Relaxed structures from a DFT study of the gas-phase reaction Hf(CH3O)3Cp + SiF(OH)(OSiH3)2 → Hf(OSiF(OSiH3)2)(CH3O)2Cp + CH3OH; second reactant: a molecular model of a silanol beside a fluoride, surface modeled: silica

They can include metastable forms and fragments. Learned potentials proposed many of the starting structures.

A free molecule (7 C, 1 F, 17 H, 1 Hf, 5 O and 3 Si atoms, singlet), relaxed in ωB97X-D3(BJ):
34
pbc="F F F"
Hf -0.325 -0.728 0.441
C 0.23 -2.434 -2.305
H 0.907 -1.962 -3.038
H 0.557 -3.478 -2.158
H -0.787 -2.449 -2.739
O 0.253 -1.737 -1.099
C 0.473 -2.309 3.208
H -0.507 -2.368 3.717
H 1.173 -1.772 3.872
H 0.85 -3.338 3.071
O 0.365 -1.657 1.981
C -2.292 0.638 1.207
H -2.095 1.505 1.839
C -2.528 -0.688 1.642
H -2.545 -1.029 2.677
C -2.698 -1.505 0.492
H -2.879 -2.58 0.49
C -2.588 -0.673 -0.654
H -2.658 -1 -1.692
C -2.33 0.647 -0.215
H -2.18 1.521 -0.849
O 0.754 0.948 0.339
Si 0.775 2.454 -0.195
F -0.372 3.31 0.511
O 0.466 2.525 -1.788
Si 0.569 1.436 -3.013
H 0.592 2.181 -4.294
H -0.618 0.541 -2.99
H 1.796 0.612 -2.883
O 2.189 3.168 0.133
Si 3.552 2.66 0.903
H 4.507 3.794 0.917
H 4.154 1.512 0.179
H 3.241 2.253 2.296

The products' complex (8 C, 1 F, 21 H, 1 Hf, 6 O and 3 Si atoms, singlet), relaxed in ωB97X-D3(BJ):
40
pbc="F F F"
Hf -0.486 -0.052 0.398
C 0.073 1.262 3.483
H -0.108 2.127 4.138
H 1.144 1.182 3.242
H -0.244 0.345 3.996
O -0.716 1.374 2.295
C 0.883 -2.079 2.562
H 1.597 -2.802 2.126
H 1.335 -1.685 3.492
H -0.034 -2.633 2.841
O 0.606 -1.051 1.668
C 1.292 -1.712 -1.484
H 1.924 -2.062 -0.647
H 1.934 -1.593 -2.373
H 0.551 -2.504 -1.705
O 0.665 -0.496 -1.169
C -2.089 -1.994 0.47
H -1.695 -2.972 0.748
C -2.142 -1.46 -0.841
H -1.796 -1.949 -1.75
C -2.694 -0.154 -0.764
H -2.833 0.531 -1.6
C -2.984 0.115 0.597
H -3.388 1.047 0.992
C -2.606 -1.018 1.361
H -2.679 -1.112 2.444
O -0.273 1.915 -0.131
H -0.507 2.188 1.807
Si 0.319 2.506 -1.497
F 0.009 4.068 -1.559
O 1.935 2.348 -1.563
Si 3.031 1.432 -0.76
H 2.498 0.981 0.554
H 3.458 0.264 -1.564
H 4.22 2.286 -0.503
O -0.371 1.857 -2.812
Si -0.021 0.641 -3.856
H -0.351 1.133 -5.22
H 1.414 0.271 -3.823
H -0.869 -0.547 -3.59

The reactants' complex (8 C, 1 F, 21 H, 1 Hf, 6 O and 3 Si atoms, singlet), relaxed in ωB97X-D3(BJ):
40
pbc="F F F"
Hf -0.307 -0.288 0.679
C 0.651 -1.071 -2.049
H -0.233 -1.731 -2.137
H 1.489 -1.681 -1.669
H 0.91 -0.723 -3.063
O 0.397 0.029 -1.201
C 1.217 -0.086 3.407
H 0.455 -0.245 4.192
H 2.007 0.56 3.83
H 1.666 -1.065 3.161
O 0.653 0.514 2.27
C 0.708 -3.377 1.022
H 1.49 -3.617 1.764
H 0.995 -3.848 0.063
H -0.237 -3.844 1.361
O 0.571 -2.001 0.876
C -2.664 0.494 0.225
H -2.78 1.433 -0.315
C -2.546 0.35 1.63
H -2.556 1.161 2.359
C -2.363 -1.026 1.917
H -2.221 -1.464 2.905
C -2.377 -1.733 0.685
H -2.246 -2.808 0.563
C -2.564 -0.795 -0.358
H -2.6 -1.017 -1.425
O -0.106 2.072 0.548
H 0.378 2.054 1.404
Si 0.463 2.946 -0.727
F 0.456 4.464 -0.261
O 1.981 2.58 -1.089
Si 3.036 1.312 -1.073
H 2.957 0.533 -2.327
H 2.829 0.453 0.117
H 4.388 1.919 -0.983
O -0.586 2.801 -1.929
Si -0.772 1.87 -3.276
H -1.403 2.742 -4.298
H -1.677 0.728 -3.015
H 0.54 1.406 -3.783
